Relaxed surfaces of Ga3Ta14C10InSn (P3m1)

Miller indices refer to the conventional cell with roughly a = 3.1 Å, c = 46.3 Å. A slab's termination, or an adsorbate's site, needn't be the most stable one. Unless it was free, the lattice is the bulk crystal's, which may come from another functional.

A (0001) slab (10 C, 3 Ga, 1 In, 1 Sn and 14 Ta atoms), relaxed in r2SCAN with the first 23 atoms held:
29
Lattice="3.1306 0 0 -1.5653 2.7112 0 0 0 58.0072" pbc="T T F"
Ta 0 1.807 12.298
C 0 0 13.639
Ta 1.565 0.904 14.972
C 0 1.807 16.242
Ta 0 0 17.431
Ga 1.565 0.904 19.605
Ta 0 0 21.754
C 0 1.807 22.999
Ta 1.565 0.904 24.301
C 0 0 25.598
Ta 0 1.807 26.841
Ga 1.565 0.904 28.995
Ta 0 1.807 31.149
C 0 0 32.392
Ta 1.565 0.904 33.689
C 0 1.807 34.991
Ta 0 0 36.236
Ga 1.565 0.904 38.386
Ta 0 0 40.563
C 0 1.807 41.752
Ta 1.565 0.904 43.018
C 0 0 44.357
Ta 0 1.807 45.695
Sn 0 1.807 7.292
Ta 0 0 9.841
C 1.565 0.904 11.018
C 1.565 0.904 46.973
Ta 0 0 48.149
In 0 1.807 50.677

A (10-10) slab (40 C, 12 Ga, 4 In, 4 Sn and 56 Ta atoms), relaxed in r2SCAN with the first 73 atoms held:
116
Lattice="3.1306 0 0 0 46.0359 0 0 0 30.2632" pbc="T T F"
Ta 1.565 2.152 11.969
C 1.565 5.994 11.969
C 1.565 12.755 11.969
Ta 1.565 16.698 11.969
Ta 1.565 29.337 11.969
C 1.565 33.28 11.969
C 1.565 40.037 11.969
Ta 1.565 43.88 11.969
Ga 0 -0.002 12.872
Ta 0 4.692 12.872
Ga 0 9.388 12.872
Ta 0 14.021 12.872
C 0 17.967 12.872
C 0 28.077 12.872
Ta 0 32.01 12.872
Ga 0 36.644 12.872
Ta 0 41.339 12.872
C 1.565 3.394 13.776
Ta 1.565 7.239 13.776
Ta 1.565 11.566 13.776
C 1.565 15.36 13.776
Ta 1.565 19.151 13.776
Ta 1.565 26.891 13.776
C 1.565 30.678 13.776
Ta 1.565 34.47 13.776
Ta 1.565 38.793 13.776
C 1.565 42.637 13.776
Ta 0 2.152 14.68
C 0 5.994 14.68
C 0 12.755 14.68
Ta 0 16.698 14.68
In 0 21.56 14.68
Sn 0 24.489 14.68
Ta 0 29.337 14.68
C 0 33.28 14.68
C 0 40.037 14.68
Ta 0 43.88 14.68
Ga 1.565 -0.002 15.583
Ta 1.565 4.692 15.583
Ga 1.565 9.388 15.583
Ta 1.565 14.021 15.583
C 1.565 17.967 15.583
C 1.565 28.077 15.583
Ta 1.565 32.01 15.583
Ga 1.565 36.644 15.583
Ta 1.565 41.339 15.583
C 0 3.394 16.487
Ta 0 7.239 16.487
Ta 0 11.566 16.487
C 0 15.36 16.487
Ta 0 19.151 16.487
Ta 0 26.891 16.487
C 0 30.678 16.487
Ta 0 34.47 16.487
Ta 0 38.793 16.487
C 0 42.637 16.487
Ta 1.565 2.152 17.391
C 1.565 5.994 17.391
C 1.565 12.755 17.391
Ta 1.565 16.698 17.391
In 1.565 21.56 17.391
Sn 1.565 24.489 17.391
Ta 1.565 29.337 17.391
C 1.565 33.28 17.391
C 1.565 40.037 17.391
Ta 1.565 43.88 17.391
Ga 0 -0.002 18.295
Ta 0 4.692 18.295
Ta 0 14.021 18.295
C 0 17.967 18.295
C 0 28.077 18.295
Ta 0 32.01 18.295
Ta 0 41.339 18.295
Ga 0 9.377 7.654
Ga 0 36.656 7.654
Ta 1.565 7.246 8.62
Ta 1.565 11.508 8.611
Ta 1.565 34.525 8.61
Ta 1.565 38.787 8.62
C 0 5.917 9.199
C 0 12.838 9.178
C 0 33.194 9.177
C 0 40.115 9.199
Ta 1.565 4.739 10.275
Ga 1.565 9.379 10.276
Ta 1.565 14.032 10.276
Ta 1.565 32.007 10.275
Ga 1.565 36.653 10.275
Ta 1.565 41.293 10.275
C 0 3.276 11.007
C 0 15.452 10.978
C 0 30.58 10.98
C 0 42.755 11.008
Ta 0 7.223 11.111
Ta 0 11.556 11.1
Ta 0 34.476 11.101
Ta 0 38.809 11.111
Ta 1.565 19.172 19.207
Ta 1.565 26.859 19.195
C 1.565 3.497 19.339
C 1.565 15.265 19.286
C 1.565 30.763 19.285
C 1.565 42.534 19.339
Ta 0 2.166 19.895
Ta 0 43.865 19.896
Ta 0 16.686 19.988
Ta 0 29.343 19.993
In 0 21.604 20.139
Sn 0 24.463 20.265
Ga 1.565 -0.002 20.826
C 1.565 17.873 21.107
C 1.565 28.16 21.107
Ta 0 19.153 21.723
Ta 0 26.879 21.744
In 1.565 21.475 22.957
Sn 1.565 24.675 23.119
